Relaxed structures from a DFT study of Si2H6 adsorbed on Si-terminated ZrSi2(021) (axes c < a < b)

They can include metastable forms and reference structures, such as a clean host or a free molecule. Learned potentials proposed many of the starting structures, and made any amorphous part.

A slab (H6Si38Zr18), relaxed in rev-vdW-DF2 with the first 30 atoms held:
62
Lattice="9.9472 0 0 -3.7619 9.2084 0 0 0 27.5" pbc="T T F"
Si 2.498 0.55 6
Si 4.559 3.619 6
Si 6.621 6.689 6
Si 7.399 1.712 6.352
Si -0.487 4.781 6.352
Si 1.575 7.851 6.352
Zr 9.669 0.187 7.045
Zr 1.783 3.256 7.045
Zr 3.845 6.326 7.045
Zr 4.782 1.242 7.301
Zr 6.844 4.311 7.301
Zr -1.041 7.381 7.301
Si -0.833 2.787 7.993
Si 1.229 5.856 7.993
Si 3.291 8.926 7.993
Si 2.007 0.879 8.345
Si 4.068 3.949 8.345
Si 6.13 7.018 8.345
Si 5.917 2.707 9.291
Si -1.969 5.777 9.291
Si 0.093 8.846 9.291
Si 8.756 0.8 9.642
Si 0.871 3.869 9.642
Si 2.932 6.939 9.642
Zr 3.141 2.345 10.335
Zr 5.202 5.414 10.335
Zr -2.683 8.484 10.335
Zr 6.14 0.33 10.591
Zr 8.202 3.4 10.591
Zr 0.316 6.469 10.591
Si 0.512 1.877 11.268
Si 2.578 4.953 11.265
Si 4.643 8.018 11.276
Si 5.393 3.075 11.684
Si -2.501 6.135 11.691
Si -0.443 9.191 11.682
Si 7.219 1.839 12.59
Si -0.676 4.908 12.604
Si 1.388 7.969 12.591
Si 2.244 2.947 12.938
Si 4.31 5.987 13.002
Si -3.551 9.083 13.013
Zr 4.555 1.395 13.65
Zr 6.63 4.472 13.739
Zr -1.265 7.517 13.734
Zr 1.673 5.559 13.849
Zr 3.724 8.632 13.848
Zr -0.391 2.49 13.855
Si 1.853 1.09 14.513
Si 3.813 4.01 14.515
Si 5.892 7.154 14.493
Si 7.043 1.933 14.925
Si -0.803 5.002 14.948
Si 1.236 8.095 14.928
H 6.344 4.358 15.792
H -1.54 7.944 15.753
Si 6.522 5.327 16.969
Si -1.919 7.13 16.997
H 5.137 5.691 17.393
H -0.63 6.783 17.675
H -2.564 8.239 17.78
H 7.06 4.332 17.963

A slab (H6Si38Zr18), relaxed in rev-vdW-DF2 with the first 30 atoms held:
62
Lattice="9.9472 0 0 -3.7619 9.2084 0 0 0 27.5" pbc="T T F"
Si 2.498 0.55 6
Si 4.559 3.619 6
Si 6.621 6.689 6
Si 7.399 1.712 6.352
Si -0.487 4.781 6.352
Si 1.575 7.851 6.352
Zr 9.669 0.187 7.045
Zr 1.783 3.256 7.045
Zr 3.845 6.326 7.045
Zr 4.782 1.242 7.301
Zr 6.844 4.311 7.301
Zr -1.041 7.381 7.301
Si -0.833 2.787 7.993
Si 1.229 5.856 7.993
Si 3.291 8.926 7.993
Si 2.007 0.879 8.345
Si 4.068 3.949 8.345
Si 6.13 7.018 8.345
Si 5.917 2.707 9.291
Si -1.969 5.777 9.291
Si 0.093 8.846 9.291
Si 8.756 0.8 9.642
Si 0.871 3.869 9.642
Si 2.932 6.939 9.642
Zr 3.141 2.345 10.335
Zr 5.202 5.414 10.335
Zr -2.683 8.484 10.335
Zr 6.14 0.33 10.591
Zr 8.202 3.4 10.591
Zr 0.316 6.469 10.591
Si 0.508 1.881 11.289
Si 2.574 4.957 11.289
Si 4.637 8.021 11.272
Si 5.407 3.053 11.654
Si -2.48 6.12 11.657
Si -0.42 9.188 11.654
Si 7.239 1.825 12.592
Si -0.64 4.884 12.598
Si 1.409 7.956 12.592
Si 2.24 2.95 13
Si 4.322 6.02 13.008
Si -3.577 9.069 13.008
Zr 4.556 1.394 13.625
Zr 6.621 4.453 13.635
Zr -1.257 7.533 13.635
Zr -0.396 2.49 13.933
Zr 1.668 5.564 13.934
Zr 3.728 8.631 13.856
Si 1.869 0.968 14.442
Si 3.934 4.043 14.444
Si 5.932 7.151 14.548
Si 6.997 1.953 14.926
Si -0.935 5.082 14.912
Si 1.199 8.131 14.926
H 0.12 2.276 16.052
H 2.059 5.176 16.054
Si -0.064 3.08 17.339
Si 1.245 5.037 17.34
H 8.444 3.367 17.6
H 0.428 6.256 17.601
H 0.424 2.098 18.362
H 2.338 4.962 18.365

A slab (H6Si38Zr18), relaxed in rev-vdW-DF2 with the first 30 atoms held:
62
Lattice="9.9472 0 0 -3.7619 9.2084 0 0 0 27.5" pbc="T T F"
Si 2.498 0.55 6
Si 4.559 3.619 6
Si 6.621 6.689 6
Si 7.399 1.712 6.352
Si -0.487 4.781 6.352
Si 1.575 7.851 6.352
Zr 9.669 0.187 7.045
Zr 1.783 3.256 7.045
Zr 3.845 6.326 7.045
Zr 4.782 1.242 7.301
Zr 6.844 4.311 7.301
Zr -1.041 7.381 7.301
Si -0.833 2.787 7.993
Si 1.229 5.856 7.993
Si 3.291 8.926 7.993
Si 2.007 0.879 8.345
Si 4.068 3.949 8.345
Si 6.13 7.018 8.345
Si 5.917 2.707 9.291
Si -1.969 5.777 9.291
Si 0.093 8.846 9.291
Si 8.756 0.8 9.642
Si 0.871 3.869 9.642
Si 2.932 6.939 9.642
Zr 3.141 2.345 10.335
Zr 5.202 5.414 10.335
Zr -2.683 8.484 10.335
Zr 6.14 0.33 10.591
Zr 8.202 3.4 10.591
Zr 0.316 6.469 10.591
Si 0.516 1.885 11.278
Si 2.575 4.948 11.277
Si 4.634 8.024 11.289
Si 5.397 3.049 11.661
Si -2.488 6.125 11.656
Si -0.418 9.196 11.661
Si 7.229 1.817 12.6
Si -0.662 4.9 12.589
Si 1.416 7.965 12.598
Si 2.262 2.931 13.007
Si 4.309 6.008 12.999
Si -3.568 9.085 13.008
Zr 6.619 4.465 13.627
Zr -1.268 7.53 13.628
Zr 4.569 1.383 13.654
Zr -0.392 2.5 13.86
Zr 1.662 5.555 13.864
Zr 3.733 8.63 13.95
Si 1.818 1.011 14.532
Si 3.875 4.079 14.527
Si 5.988 7.103 14.453
Si 7.018 2.006 14.932
Si -0.865 5.035 14.926
Si 1.161 8.09 14.93
H 3.606 8.429 16.064
H 9.614 0.178 16.719
Si 4.693 8.552 17.144
H 4.36 5.39 17.404
H 6.689 6.086 17.631
Si 5.275 6.426 17.968
H 7.672 0.122 18.165
H 5.131 6.448 19.457

A slab (H6Si38Zr18), relaxed in rev-vdW-DF2 with the first 30 atoms held:
62
Lattice="9.9472 0 0 -3.7619 9.2084 0 0 0 27.5" pbc="T T F"
Si 2.498 0.55 6
Si 4.559 3.619 6
Si 6.621 6.689 6
Si 7.399 1.712 6.352
Si -0.487 4.781 6.352
Si 1.575 7.851 6.352
Zr 9.669 0.187 7.045
Zr 1.783 3.256 7.045
Zr 3.845 6.326 7.045
Zr 4.782 1.242 7.301
Zr 6.844 4.311 7.301
Zr -1.041 7.381 7.301
Si -0.833 2.787 7.993
Si 1.229 5.856 7.993
Si 3.291 8.926 7.993
Si 2.007 0.879 8.345
Si 4.068 3.949 8.345
Si 6.13 7.018 8.345
Si 5.917 2.707 9.291
Si -1.969 5.777 9.291
Si 0.093 8.846 9.291
Si 8.756 0.8 9.642
Si 0.871 3.869 9.642
Si 2.932 6.939 9.642
Zr 3.141 2.345 10.335
Zr 5.202 5.414 10.335
Zr -2.683 8.484 10.335
Zr 6.14 0.33 10.591
Zr 8.202 3.4 10.591
Zr 0.316 6.469 10.591
Si 0.513 1.878 11.277
Si 2.572 4.954 11.289
Si 4.64 8.024 11.278
Si 5.398 3.056 11.656
Si -2.48 6.127 11.661
Si -0.426 9.188 11.661
Si 7.223 1.83 12.589
Si -0.645 4.896 12.598
Si 1.406 7.956 12.599
Si 2.247 2.938 13
Si 4.318 6.016 13.008
Si -3.561 9.07 13.006
Zr 4.557 1.396 13.627
Zr 6.618 4.461 13.628
Zr -1.254 7.522 13.654
Zr -0.4 2.485 13.864
Zr 1.671 5.561 13.95
Zr 3.732 8.639 13.86
Si 1.812 1.008 14.527
Si 3.927 4.035 14.453
Si 5.943 7.15 14.532
Si 7.02 1.966 14.926
Si -0.9 5.021 14.93
Si 1.195 8.145 14.932
H 1.546 5.357 16.064
H 3.789 6.329 16.707
Si 2.638 5.486 17.139
H 2.361 2.314 17.375
H 4.67 3.058 17.643
Si 3.244 3.366 17.959
H 1.856 6.26 18.163
H 3.076 3.376 19.446

A slab (H6Si38Zr18), relaxed in rev-vdW-DF2 with the first 30 atoms held:
62
Lattice="9.9472 0 0 -3.7619 9.2084 0 0 0 27.5" pbc="T T F"
Si 2.498 0.55 6
Si 4.559 3.619 6
Si 6.621 6.689 6
Si 7.399 1.712 6.352
Si -0.487 4.781 6.352
Si 1.575 7.851 6.352
Zr 9.669 0.187 7.045
Zr 1.783 3.256 7.045
Zr 3.845 6.326 7.045
Zr 4.782 1.242 7.301
Zr 6.844 4.311 7.301
Zr -1.041 7.381 7.301
Si -0.833 2.787 7.993
Si 1.229 5.856 7.993
Si 3.291 8.926 7.993
Si 2.007 0.879 8.345
Si 4.068 3.949 8.345
Si 6.13 7.018 8.345
Si 5.917 2.707 9.291
Si -1.969 5.777 9.291
Si 0.093 8.846 9.291
Si 8.756 0.8 9.642
Si 0.871 3.869 9.642
Si 2.932 6.939 9.642
Zr 3.141 2.345 10.335
Zr 5.202 5.414 10.335
Zr -2.683 8.484 10.335
Zr 6.14 0.33 10.591
Zr 8.202 3.4 10.591
Zr 0.316 6.469 10.591
Si 0.524 1.885 11.3
Si 2.573 4.946 11.279
Si 4.641 8.03 11.277
Si 5.397 3.059 11.672
Si -2.48 6.107 11.653
Si -0.404 9.187 11.656
Si 7.237 1.837 12.584
Si -0.643 4.878 12.582
Si 1.403 7.969 12.591
Si -3.631 9.034 12.945
Si 2.258 2.969 13.01
Si 4.325 6.024 12.97
Zr 6.624 4.471 13.65
Zr -1.284 7.511 13.621
Zr 4.582 1.414 13.727
Zr -0.383 2.513 13.878
Zr 1.666 5.568 13.853
Zr 3.714 8.641 13.851
Si 3.916 4.15 14.508
Si 5.929 7.135 14.528
Si 1.906 0.89 14.578
Si 7.043 1.955 14.916
Si -0.859 5.058 14.914
Si 1.204 8.065 14.93
H 4.992 1.607 15.754
H -0.514 2.503 15.979
Si 3.508 1.508 16.32
Si 0.489 1.388 16.416
H 9.647 0.208 16.865
H 3.372 2.773 17.104
H 3.55 0.344 17.261
H 1.106 2.063 17.598
